Relaxed crystal structures

Sr6La2Al5Ta3O24 (R-3m), relaxed in HSE06:
{"group": "R-3m", "cell": {"a": 5.459, "c": 53.642}, "sites": [["Sr", "6c", 0, 0, 0.0597], ["Sr", "6c", 0, 0, 0.1877], ["Sr", "6c", 0, 0, 0.437], ["La", "6c", 0, 0, 0.3146], ["Al", "3a", 0, 0, 0], ["Al", "6c", 0, 0, 0.1245], ["Al", "6c", 0, 0, 0.3738], ["Ta", "3b", 0, 0, 0.5], ["Ta", "6c", 0, 0, 0.2504], ["O", "18h", 0.1638, 0.8362, 0.1453], ["O", "18h", 0.1643, 0.8357, 0.6468], ["O", "18h", 0.1639, 0.8361, 0.896], ["O", "18h", 0.1651, 0.8349, 0.3944]]}

LiLa2TaO6 (P21/c), relaxed in HSE06:
{"group": "P2_1/c", "cell": {"a": 5.613, "b": 5.806, "c": 9.702, "beta": 124.92}, "sites": [["Li", "2a", 0, 0, 0], ["La", "4e", 0.2359, 0.0537, 0.7478], ["Ta", "2d", 0.5, 0, 0.5], ["O", "4e", 0.1666, 0.1871, 0.4527], ["O", "4e", 0.2606, 0.7171, 0.4449], ["O", "4e", 0.3595, 0.0353, 0.2615]]}
